Relaxed structures from a DFT study of these cases:
- an O vacancy near the interface of amorphous Al2O3 on amorphous In3GaZn2O8
- an O vacancy with added 2 H near the interface of amorphous Al2O3 on amorphous In3GaZn2O8

They can include metastable forms and reference structures, such as a clean host or a free molecule. Learned potentials proposed many of the starting structures, and made any amorphous part.

A periodic cell (Al52Ga10H2In30O157Zn20, charge +4), relaxed in r2SCAN:
271
Lattice="11 0 0 0 11 0 0 0 26.1985" pbc="T T T"
In 8.315 3.621 0.109
O 10.967 7.484 0.058
O 5.721 6.924 0.532
O 0.123 10.437 0.463
In 2.581 3.685 0.635
O 9.186 5.499 0.563
Zn 3.677 0.353 0.785
Ga 5.729 5.057 1.055
In 3.751 7.422 1.101
O 5.915 3.103 1.151
In 9.678 9.165 1.229
Zn 7.638 0.917 1.415
O 3.847 5.182 1.432
In 0.094 5.94 1.526
O 9.02 2.437 1.647
Zn 10.958 2.306 1.666
O 3.226 9.599 1.684
O 3.256 2.037 1.934
Zn 1.38 10.157 1.9
O 0.931 4.002 2.134
O 6.02 0.186 2.332
O 9.474 7.469 2.447
O 8.827 10.665 2.501
Zn 8.395 5.846 2.594
O 0.831 0.893 2.743
O 6.535 5.553 2.734
In 5.276 2.086 2.85
O 3.992 7.272 3.135
Zn 4.176 5.186 3.44
Ga 2.367 1.595 3.549
O 0.721 6.592 3.46
O 0.217 9.459 3.516
Zn 8.813 2.904 3.571
In 4.266 9.463 3.57
Ga 10.195 0.05 3.778
O 9.5 4.676 3.82
O 7.167 2.022 3.924
Ga 10.249 7.709 4.128
O 6.161 8.934 4.135
O 3.697 0.45 4.209
O 4.72 3.536 4.22
In 7.221 10.73 4.186
In 0.7 4.441 4.275
Zn 2.405 7.132 4.359
O 10.006 1.691 4.562
In 6.466 6.918 4.596
O 2.672 5.293 4.792
O 1.802 2.646 4.922
O 8.575 7.209 5.036
O 2.963 8.782 5.177
Zn 1.188 9.523 5.324
O 9.046 10.306 5.354
In 6.322 2.931 5.642
O 6.898 5.053 5.644
O 10.916 8.101 5.843
O 6.424 0.516 6
In 8.989 5.054 6.037
Zn 4.366 0.525 6.064
O 0.109 4.944 6.182
O 5.089 6.9 6.184
In 3.165 3.959 6.255
In 9.19 1.168 6.479
Zn 1.221 1.638 6.596
O 4.53 2.393 6.605
O 8.13 3.035 6.742
O 1.138 10.697 6.806
In 8.981 8.441 6.875
Zn 0.431 6.59 7.106
In 3.924 8.27 7.128
Zn 5.893 5.53 7.308
O 10.63 2.18 7.462
O 4.342 10.303 7.571
O 9.437 6.439 7.653
O 2.151 2.888 7.772
O 1.832 7.789 7.831
O 7.203 8.751 7.882
O 4.205 4.747 8.045
In 6.479 10.783 8.03
Ga 0.974 9.51 8.195
O 8.425 0.572 8.359
In 4.026 2.546 8.712
O 10.217 9.13 8.714
O 5.989 1.74 8.914
In 7.794 2.834 8.868
O 6.855 4.887 8.886
In 0.378 3.05 9.159
O 4.438 8.018 9.199
Zn 8.683 5.625 9.261
O 9.443 3.879 9.753
Zn 2.266 7.534 9.82
In 6.599 8.14 9.848
O 1.854 9.646 9.81
In 4.004 10.089 9.872
O 3.313 1.042 9.957
In 4.798 5.252 10.039
O 6.14 10.182 10.144
In 9.256 0.133 10.223
O 10.912 1.308 10.312
Ga 10.166 8.085 10.315
O 1.818 3.81 10.416
O 8.514 7.23 10.391
O 0.521 6.922 10.598
Zn 1.563 0.45 10.651
O 4.616 3.286 10.706
Zn 5.951 1.683 10.929
O 7.958 1.724 10.882
O 3.196 6.355 11.045
O 6.028 6.508 11.14
O 9.87 9.538 11.496
Ga 2.988 2.846 11.588
In 9.187 3.011 11.93
In 1.396 5.373 11.883
O 3.742 9.531 11.991
Zn 7.86 6.438 12.152
O 2.113 1.365 12.291
In 4.503 7.475 12.305
O 10.806 4.062 12.489
O 5.317 1.23 12.671
O 7.951 4.596 12.692
O 6.248 8.575 12.693
Zn 5.516 10.347 12.788
O 2.893 4.171 12.852
O 10.011 1.425 13.291
Ga 9.924 8.981 13.286
O 8.708 7.587 13.503
Ga 0.838 1.472 13.572
In 2.46 9.458 13.627
O 0.617 8.395 13.755
O 3.394 7.528 14.007
O 0.913 5.687 14.076
Ga 5.873 2.013 14.209
Al 10.96 4.249 14.22
O 5.603 3.867 14.276
Al 7.386 4.216 14.305
Zn 3.788 4.511 14.406
O 7.684 2.438 14.468
O 1.342 10.978 14.531
In 7.138 8.545 14.579
O 0.938 2.888 14.746
O 6.328 10.483 14.674
O 9.383 9.948 14.803
Al 0.747 7.119 14.993
In 9.146 1.104 15.213
O 9.555 4.446 15.307
O 7.284 5.662 15.417
O 3.059 9.394 15.729
Al 3.631 7.65 15.841
O 5.233 1.573 15.939
O 4.028 5.788 15.937
O 10.197 7.275 15.893
Al 8.964 5.996 16.035
O 5.601 7.696 15.951
Al 1.81 10.549 16.217
Al 6.131 0.068 16.297
O 2.99 3.547 16.314
O 1.918 6.921 16.28
Al 9.74 8.985 16.284
Al 5.743 5.874 16.418
Al 1.229 2.658 16.492
O 8.062 8.473 16.62
O 10.404 2.063 16.741
Al 2.387 5.224 16.747
O 7.819 0.406 16.797
O 2.034 1.15 16.886
Al 4.528 2.879 16.941
O 0.274 9.745 16.894
O 0.67 4.331 17.105
Al 9.77 3.654 17.287
O 5.7 4.199 17.257
O 5.486 9.867 17.429
Al 6.52 8.295 17.486
O 8.883 5.238 17.656
O 8.036 2.923 17.792
O 6.598 6.438 17.976
O 3.862 7.748 17.971
Al 7.248 4.478 18.101
O 2.587 10.267 18.248
Al 7.916 1.269 18.324
O 4.174 2.007 18.424
Al 4.077 9.415 18.373
O 2.539 5.333 18.527
Al 0.801 9.635 18.605
Al 2.517 1.144 18.677
O 1.44 2.604 18.884
Al 2.644 7.001 18.989
Al 1.042 4.403 19.055
O 6.473 0.633 19.199
O 10.172 3.536 19.203
O 1.268 8.043 19.178
O 6.817 8.581 19.254
O 10.106 9.125 19.259
O 9.292 0.931 19.403
O 0.758 0.231 19.482
Al 10.854 1.895 19.495
O 10.985 5.797 19.472
Al 7.153 6.848 19.688
Al 5.028 1.547 19.901
O 7.439 4.773 19.872
Al 9.375 5.086 19.928
Al 10.61 7.478 19.894
O 8.86 6.861 20.132
O 4.544 9.389 20.207
Al 6.395 10.041 20.251
Al 9.466 10.392 20.265
O 3.322 0.906 20.431
O 5.745 6.388 20.768
O 3.123 6.962 20.758
O 5.826 2.857 20.867
O 1.71 4.418 20.979
O 7.965 10.216 21.105
Al 6.034 4.645 21.179
Al 1.019 0.17 21.278
O 0.427 1.863 21.289
Al 4.793 7.809 21.338
O 5.565 0.375 21.444
O 2.135 9.824 21.536
Al 3.831 10.549 21.524
O 0.204 7.392 21.624
O 9.696 4.741 21.733
Al 2.871 5.499 21.747
O 10.501 10.382 21.695
O 6.187 8.676 22.028
Al 1.375 3.062 22.061
Al 1.872 8.085 22.135
Al 6.376 1.792 22.201
O 4.263 4.518 22.18
Al 0.068 5.727 22.506
Al 7.578 9.444 22.624
O 8.088 2.041 22.733
O 7.083 4.604 22.662
H 9.517 8.093 22.748
O 3.656 8.254 22.72
Al 8.669 3.779 22.801
O 2.711 2.321 23.018
O 1.885 6.321 23.059
O 0.651 4.051 23.28
O 9.148 8.821 23.287
Al 10.588 10.05 23.407
O 3.954 10.824 23.387
Al 4.082 3.342 23.505
O 1.006 0.267 23.609
O 5.547 2.352 23.652
O 0.913 8.682 23.843
O 7.053 10.737 23.776
Al 2.642 0.817 23.994
O 5.045 6.268 23.999
Al 6.536 5.482 24.088
O 10.478 6.291 24.137
Al 8.245 1.016 24.236
Al 4.178 7.69 24.279
H 1.55 9.196 24.363
O 9.764 0.223 24.536
O 9.313 3.759 24.456
Al 5.377 10.593 24.457
O 7.678 6.687 24.6
Al 0.047 3.965 24.888
Al 1.129 6.835 24.889
O 5.415 8.877 24.975
O 3.951 3.341 25.279
Al 0.419 0.693 25.419
Al 9.306 6.873 25.425
O 2.801 7.508 25.429
O 6.501 4.369 25.469
Al 5.65 2.494 25.583
O 2.258 0.743 25.688
O 7.492 1.732 25.658
Al 6.744 7.833 25.652
O 5.098 0.734 25.751
O 1.151 5.104 25.808
O 0.273 2.459 25.853
O 8.346 8.386 26.112

A periodic cell (Al52Ga10H2In30O157Zn20, charge +2), relaxed in r2SCAN:
271
Lattice="11 0 0 0 11 0 0 0 26.1985" pbc="T T T"
O 7.388 9.568 0.215
In 8.215 3.561 0.304
O 5.508 7.126 0.418
O 1.136 7.476 0.618
In 2.634 3.749 0.673
Zn 3.588 0.251 0.838
In 9.309 8.871 0.896
O 10.784 10.463 0.914
O 9.29 5.162 1.01
Ga 5.757 5.289 0.986
O 5.993 3.234 1.053
In 3.469 7.396 1.124
O 3.893 5.223 1.433
Zn 6.975 10.806 1.548
In 0.051 6.049 1.64
O 9.104 2.27 1.682
Zn 1.152 9.299 1.7
O 3.066 9.498 1.664
Zn 10.921 2.722 1.782
O 3.221 2.057 1.883
O 1.081 4.203 2.192
O 5.273 0.108 2.26
O 9.45 7.426 2.473
O 0.759 1.141 2.6
O 8.579 10.353 2.614
In 5.279 2.171 2.698
O 6.523 5.703 2.694
Zn 8.448 5.651 2.753
Ga 10.271 0.087 3.075
O 3.932 7.289 3.165
Ga 2.288 1.591 3.503
Zn 4.218 5.24 3.456
O 0.202 9.467 3.529
In 4.201 9.522 3.547
Zn 8.77 2.633 3.571
O 0.63 6.61 3.658
O 7.031 1.806 3.841
O 9.479 4.412 3.997
O 4.75 3.535 4.146
O 6.141 8.995 4.083
Ga 10.177 7.803 4.185
In 0.706 4.502 4.348
O 3.351 0.347 4.353
Zn 2.37 7.162 4.416
O 9.727 1.184 4.48
In 7.392 10.641 4.459
In 6.472 6.966 4.579
O 2.717 5.319 4.836
O 1.751 2.67 4.907
O 8.557 7.144 5.06
O 2.943 8.783 5.262
Zn 1.153 9.599 5.292
In 6.307 2.84 5.585
O 6.876 4.984 5.632
O 10.884 8.146 5.917
O 8.768 10.064 5.908
O 6.278 0.491 6.041
Zn 4.263 0.51 6.071
In 8.984 4.917 6.085
In 3.136 3.963 6.272
O 0.145 4.912 6.29
O 5.202 6.975 6.255
In 9.345 0.965 6.552
Zn 1.262 1.625 6.564
O 4.495 2.405 6.578
O 8.133 2.884 6.681
O 1.003 10.711 6.845
In 8.901 8.318 7.025
Zn 0.425 6.61 7.072
In 3.925 8.273 7.167
Zn 5.907 5.487 7.284
O 10.646 2.246 7.375
O 4.3 10.319 7.641
O 9.389 6.348 7.687
O 2.161 2.851 7.787
O 1.827 7.771 7.873
In 6.484 10.751 8.041
O 4.2 4.756 8.051
O 7.152 8.718 8.114
Ga 0.93 9.463 8.189
O 8.424 0.587 8.444
In 4.049 2.54 8.697
In 7.812 2.766 8.819
O 10.199 9.076 8.793
O 5.985 1.713 8.899
O 6.845 4.811 8.887
In 0.38 3.041 9.121
Zn 8.626 5.59 9.305
O 4.385 8.046 9.286
O 9.435 3.838 9.744
Zn 2.303 7.521 9.84
O 1.818 9.671 9.806
In 3.954 10.128 9.873
O 3.273 1.103 10.013
In 4.839 5.222 10.036
In 6.575 8.202 10.056
In 9.235 0.095 10.285
O 10.866 1.321 10.304
O 6.077 10.268 10.253
O 1.811 3.749 10.422
Ga 10.187 8.039 10.372
O 8.532 7.186 10.458
Zn 1.5 0.437 10.651
O 4.643 3.265 10.696
O 0.57 6.915 10.663
Zn 5.965 1.65 10.917
O 7.952 1.691 10.936
O 3.222 6.294 11.06
O 6.039 6.455 11.191
Ga 3.011 2.742 11.546
O 9.866 9.509 11.543
In 9.226 2.985 11.898
In 1.441 5.308 11.879
O 3.738 9.513 11.995
Zn 7.902 6.375 12.18
O 2.093 1.292 12.304
In 4.494 7.454 12.303
O 10.804 4.072 12.501
O 6.28 8.579 12.611
O 5.276 1.24 12.671
O 7.974 4.545 12.699
Zn 5.53 10.356 12.701
O 2.904 4.059 12.846
O 10.034 1.411 13.302
Ga 9.949 8.95 13.319
O 8.719 7.554 13.537
Ga 0.858 1.447 13.608
In 2.479 9.476 13.638
O 0.65 8.377 13.748
O 3.415 7.53 14.009
O 0.971 5.657 14.084
Ga 5.873 2.005 14.197
Al 10.986 4.239 14.228
O 5.62 3.858 14.278
Al 7.407 4.183 14.311
Zn 3.788 4.459 14.397
O 7.687 2.408 14.482
In 7.143 8.547 14.542
O 6.347 10.479 14.624
O 1.349 10.959 14.576
O 0.964 2.879 14.754
O 9.414 9.928 14.821
Al 0.797 7.102 14.981
In 9.171 1.087 15.213
O 9.566 4.441 15.301
O 7.298 5.641 15.402
O 3.117 9.403 15.715
Al 3.665 7.654 15.84
O 5.242 1.564 15.937
O 4.057 5.783 15.916
O 10.25 7.258 15.879
O 5.639 7.678 15.916
Al 8.969 6.024 16.012
Al 6.152 0.061 16.255
O 3.023 3.557 16.32
O 1.963 6.937 16.266
Al 9.791 8.961 16.298
Al 1.867 10.541 16.26
Al 5.766 5.859 16.404
Al 1.269 2.669 16.507
O 8.105 8.408 16.591
O 10.439 2.072 16.736
Al 2.435 5.251 16.741
O 7.836 0.387 16.766
O 2.085 1.165 16.881
O 0.323 9.718 16.904
Al 4.547 2.864 16.963
O 0.697 4.376 17.043
Al 9.751 3.66 17.221
O 5.713 4.195 17.261
O 5.524 9.848 17.358
Al 6.549 8.292 17.454
O 8.893 5.25 17.622
O 8.043 2.922 17.713
O 6.617 6.427 17.971
O 3.917 7.744 17.952
Al 7.271 4.477 18.091
O 2.615 10.26 18.188
Al 7.904 1.275 18.286
Al 4.123 9.43 18.34
O 4.197 2.022 18.46
O 2.547 5.342 18.533
Al 0.877 9.616 18.622
Al 2.526 1.157 18.696
O 1.462 2.658 18.811
Al 1.003 4.427 18.924
O 10.18 3.552 19.12
Al 2.773 6.991 19.064
O 6.477 0.663 19.163
O 1.349 8.001 19.172
O 6.87 8.608 19.204
O 10.166 9.105 19.222
O 9.312 0.92 19.305
O 0.807 0.273 19.412
Al 10.863 1.904 19.404
O 10.999 5.783 19.469
Al 7.201 6.903 19.656
O 7.526 4.696 19.859
Al 9.382 5.079 19.908
Al 10.664 7.473 19.881
Al 5.055 1.55 19.952
O 8.899 6.863 20.086
O 4.569 9.547 20.076
Al 6.356 10.028 20.242
Al 9.447 10.382 20.174
O 3.278 0.968 20.462
O 5.908 6.341 20.776
O 3.321 6.856 20.802
O 5.924 2.853 20.928
O 7.959 10.274 21.042
O 0.402 1.939 21.16
O 1.61 4.53 21.161
Al 6.199 4.62 21.215
Al 1.015 0.214 21.26
O 2.089 9.773 21.322
O 5.565 0.404 21.418
Al 3.784 10.503 21.445
O 0.325 7.328 21.579
O 10.457 10.399 21.584
O 9.725 4.779 21.722
Al 4.961 7.543 21.696
Al 2.941 5.485 21.83
O 6.223 8.764 21.943
Al 1.319 3.023 22.106
Al 1.842 8.179 22.149
Al 6.475 1.726 22.243
O 4.311 4.493 22.237
Al 0.288 5.596 22.247
Al 7.614 9.547 22.593
O 3.601 8.4 22.659
O 8.195 2.14 22.777
O 7.193 4.764 22.755
Al 8.747 3.868 22.903
O 1.048 0.344 23.118
O 2.647 2.396 23.129
O 1.896 6.276 23.129
O 0.51 3.986 23.305
Al 10.615 10.208 23.313
O 3.874 10.931 23.287
O 5.232 6.654 23.42
O 9.13 9.073 23.408
Al 4.104 3.3 23.515
O 5.556 2.321 23.639
O 7.018 10.938 23.641
O 0.892 8.799 23.827
Al 2.489 0.783 23.941
Al 6.628 5.818 24.079
Al 4.22 7.853 24.185
Al 8.302 1.076 24.275
O 10.454 6.518 24.259
Al 5.306 10.805 24.339
H 1.518 9.286 24.39
O 9.917 0.371 24.599
O 9.342 4.017 24.601
H 9.97 5.717 24.587
O 7.557 7.26 24.652
Al 9.245 7.843 24.67
O 5.252 9.109 24.841
Al 0.087 3.802 24.963
Al 1.386 6.672 24.994
O 4.016 3.427 25.28
O 3.018 7.312 25.258
O 7.425 1.907 25.505
O 6.574 4.796 25.503
O 2.009 0.324 25.571
Al 5.645 2.484 25.568
O 4.95 0.811 25.724
O 1.163 5.014 25.719
Al 6.497 8.261 25.778
Al 0.263 0.638 25.887
O 0.387 2.417 25.978

A periodic cell (Al52Ga10H2In30O157Zn20, charge +2), relaxed in r2SCAN:
271
Lattice="11 0 0 0 11 0 0 0 26.1985" pbc="T T T"
O 7.474 9.594 0.111
In 8.214 3.607 0.251
O 5.556 7.101 0.445
O 9.411 5.419 0.531
In 2.642 3.731 0.667
O 1.227 7.461 0.712
O 10.897 10.387 0.703
Zn 3.475 0.295 0.768
In 9.349 8.929 0.889
Ga 5.765 5.253 1.017
O 5.994 3.204 1.076
In 3.499 7.386 1.122
Zn 7.174 0.166 1.159
O 3.908 5.201 1.441
O 9.122 2.522 1.695
Zn 10.992 2.639 1.741
In 0.115 6.045 1.725
Zn 1.204 9.341 1.676
O 3.147 9.55 1.651
O 3.261 2.026 1.875
O 1.064 4.183 2.234
O 5.71 0.084 2.441
O 0.803 1.049 2.54
O 9.51 7.391 2.493
O 8.68 10.498 2.486
In 5.328 2.124 2.737
O 6.576 5.664 2.686
Zn 8.434 5.829 3.002
Ga 10.306 0.096 3.209
O 3.954 7.265 3.165
Zn 4.173 5.19 3.449
Ga 2.304 1.578 3.487
O 0.233 9.463 3.526
In 4.249 9.514 3.52
Zn 8.824 2.727 3.599
O 0.661 6.611 3.732
O 7.123 1.933 3.892
O 9.517 4.504 3.991
O 4.742 3.511 4.138
Ga 10.205 7.815 4.204
O 6.115 8.929 4.171
In 7.26 10.687 4.241
O 3.458 0.375 4.272
In 0.711 4.485 4.401
Zn 2.417 7.154 4.442
O 9.918 1.354 4.491
In 6.38 6.934 4.644
O 1.758 2.645 4.891
O 2.717 5.301 4.854
O 8.538 7.093 4.994
O 2.966 8.802 5.236
Zn 1.176 9.579 5.301
In 6.291 2.861 5.61
O 6.845 5.011 5.657
O 8.756 10.104 5.668
O 10.844 8.183 5.936
Zn 4.256 0.531 6.047
O 6.274 0.507 5.974
In 8.963 4.967 6.111
In 3.13 3.975 6.314
O 0.125 4.913 6.34
O 5.096 6.923 6.294
In 9.249 1 6.464
Zn 1.214 1.621 6.543
O 4.482 2.416 6.589
O 8.134 2.936 6.678
O 1.091 10.701 6.832
In 8.869 8.421 6.958
Zn 0.379 6.635 7.108
In 3.902 8.311 7.175
Zn 5.876 5.488 7.334
O 10.611 2.149 7.414
O 4.274 10.353 7.623
O 9.352 6.433 7.664
O 2.134 2.839 7.771
O 1.805 7.798 7.862
O 7.119 8.74 8.048
In 6.434 10.778 7.997
O 4.18 4.738 8.1
Ga 0.931 9.498 8.199
O 8.39 0.561 8.359
In 4.023 2.543 8.717
In 7.816 2.772 8.815
O 10.178 9.144 8.78
O 5.976 1.736 8.873
O 6.848 4.818 8.896
In 0.381 3.041 9.11
Zn 8.631 5.614 9.288
O 4.367 8.088 9.284
O 9.447 3.863 9.695
Zn 2.303 7.534 9.83
O 1.802 9.684 9.823
In 3.944 10.147 9.893
O 3.254 1.107 10.022
In 6.572 8.234 10.029
In 4.848 5.199 10.083
In 9.258 0.075 10.18
O 6.073 10.295 10.2
O 10.853 1.341 10.318
O 1.853 3.745 10.391
O 8.521 7.22 10.422
Ga 10.182 8.059 10.352
O 0.555 6.91 10.599
Zn 1.483 0.45 10.68
O 4.659 3.244 10.715
Zn 5.984 1.613 10.903
O 7.971 1.676 10.858
O 3.223 6.314 11.055
O 6.036 6.49 11.171
O 9.873 9.53 11.513
Ga 3.02 2.745 11.566
In 1.45 5.311 11.841
In 9.235 2.955 11.861
O 3.728 9.545 12.011
Zn 7.905 6.374 12.147
O 2.091 1.306 12.323
In 4.492 7.486 12.297
O 10.848 4.017 12.415
O 7.959 4.527 12.601
O 6.267 8.613 12.592
O 5.294 1.267 12.673
O 2.917 4.079 12.847
Zn 5.504 10.381 12.774
O 10.025 1.421 13.303
Ga 9.932 8.983 13.297
O 8.706 7.581 13.485
Ga 0.845 1.464 13.621
In 2.462 9.484 13.65
O 0.634 8.395 13.725
O 0.923 5.678 14.006
O 3.412 7.535 14.006
Al 10.958 4.245 14.141
Ga 5.871 2.092 14.185
O 5.673 3.934 14.261
Al 7.529 4.223 14.288
Zn 3.83 4.525 14.372
O 7.69 2.422 14.459
In 7.126 8.519 14.536
O 6.326 10.449 14.635
O 1.332 10.972 14.583
O 0.923 2.91 14.757
O 9.41 9.948 14.807
Al 0.768 7.102 14.941
O 9.452 4.508 15.038
In 9.151 1.108 15.214
O 7.282 5.709 15.357
O 3.079 9.396 15.726
O 10.221 7.263 15.842
Al 3.641 7.645 15.847
O 5.226 1.589 15.91
O 4.043 5.78 15.926
Al 8.973 5.995 15.944
O 5.615 7.683 15.923
Al 6.13 0.078 16.242
O 1.927 6.911 16.231
O 2.987 3.56 16.336
Al 9.769 8.966 16.278
Al 1.832 10.545 16.269
Al 5.767 5.853 16.382
Al 1.228 2.686 16.514
O 8.082 8.458 16.582
O 10.396 2.098 16.738
O 7.808 0.415 16.763
Al 2.392 5.24 16.754
O 2.036 1.172 16.886
O 0.292 9.715 16.915
Al 4.526 2.875 16.957
O 0.644 4.361 17.107
O 5.723 4.188 17.244
Al 9.775 3.63 17.411
Al 6.535 8.3 17.442
O 5.504 9.865 17.355
O 8.892 5.208 17.537
O 8.043 2.915 17.8
O 3.883 7.755 17.931
O 6.628 6.415 17.961
Al 7.274 4.486 18.094
O 2.579 10.267 18.187
Al 7.888 1.26 18.305
Al 4.093 9.442 18.315
O 4.172 2.021 18.451
O 2.552 5.356 18.532
Al 0.847 9.608 18.634
Al 2.499 1.155 18.699
O 1.417 2.627 18.837
Al 1.076 4.417 19.083
Al 2.766 7.002 19.065
O 6.45 0.66 19.166
O 10.151 3.539 19.249
O 1.339 8.003 19.205
O 6.853 8.596 19.192
O 10.152 9.085 19.241
O 9.302 0.901 19.32
O 0.777 0.247 19.462
Al 10.847 1.885 19.479
O 10.994 5.774 19.51
Al 7.196 6.892 19.651
Al 5.022 1.547 19.947
O 7.532 4.705 19.876
Al 10.661 7.462 19.921
Al 9.398 5.088 20.031
O 4.545 9.549 20.049
O 8.888 6.862 20.111
Al 6.33 10.025 20.199
Al 9.447 10.365 20.189
O 3.268 0.956 20.459
O 5.893 6.331 20.768
O 3.306 6.855 20.8
O 5.877 2.846 20.946
O 1.748 4.37 20.985
O 7.934 10.274 21.016
O 0.363 1.914 21.23
Al 6.171 4.614 21.215
Al 0.992 0.192 21.302
O 5.539 0.388 21.416
O 2.089 9.77 21.362
Al 3.782 10.489 21.442
O 0.262 7.379 21.644
O 10.433 10.362 21.624
Al 4.941 7.518 21.692
O 9.695 4.85 21.838
Al 2.879 5.448 21.774
O 6.189 8.758 21.919
Al 1.299 3.067 22.09
Al 1.845 8.159 22.176
Al 6.429 1.704 22.253
O 4.302 4.539 22.277
Al 0.084 5.819 22.623
Al 7.533 9.595 22.555
O 3.62 8.394 22.668
O 8.144 2.109 22.762
O 7.157 4.718 22.759
Al 8.707 3.824 22.897
O 2.65 2.412 23.095
O 1.915 6.301 23.088
O 1.038 0.331 23.162
O 0.558 4.068 23.307
Al 10.627 10.162 23.344
O 3.89 10.926 23.319
O 5.296 6.676 23.445
O 9.042 9.123 23.411
Al 4.101 3.312 23.52
O 6.98 10.961 23.633
O 5.558 2.314 23.684
O 0.922 8.816 23.841
Al 2.504 0.821 23.898
Al 6.627 5.767 24.086
Al 4.25 7.851 24.187
Al 8.296 1.085 24.27
H 8.86 8.841 24.322
O 10.639 6.398 24.352
H 1.566 9.319 24.364
Al 5.307 10.777 24.384
O 9.896 0.364 24.574
O 9.295 3.791 24.569
O 7.666 7.064 24.815
O 5.321 9.071 24.851
Al 0.051 3.933 24.964
Al 1.407 6.66 25.014
O 4.013 3.377 25.294
O 3.041 7.322 25.259
O 2.059 0.446 25.55
O 6.552 4.705 25.496
Al 9.312 6.728 25.499
Al 5.627 2.464 25.601
O 7.438 1.75 25.651
Al 0.286 0.683 25.782
O 5.003 0.756 25.813
O 1.28 4.991 25.768
Al 6.574 8.223 25.8
O 0.36 2.466 25.942
